Relaxed crystal structures

Na3U2Sb3 (P63/mcm), relaxed in PBE:
{"group": "P6_3/mcm", "cell": {"a": 8.894, "c": 6.742}, "sites": [["Na", "6g", 0.2535, 0, 0.25], ["U", "4d", "1/3", "2/3", 0], ["Sb", "6g", 0.6094, 0, 0.25]]}

Na3U2Sb4 (P63/mcm), relaxed in PBE:
{"group": "P6_3/mcm", "cell": {"a": 9.455, "c": 6.188}, "sites": [["Na", "6g", 0.2762, 0, 0.25], ["U", "4d", "1/3", "2/3", 0], ["Sb", "6g", 0.6013, 0, 0.25], ["Sb", "2b", 0, 0, 0]]}

Li3U2Sb3 (P63/mcm), relaxed in PBE:
{"group": "P6_3/mcm", "cell": {"a": 8.567, "c": 6.181}, "sites": [["Li", "6g", 0.287, 0, 0.25], ["U", "4d", "1/3", "2/3", 0], ["Sb", "6g", 0.6418, 0, 0.25]]}
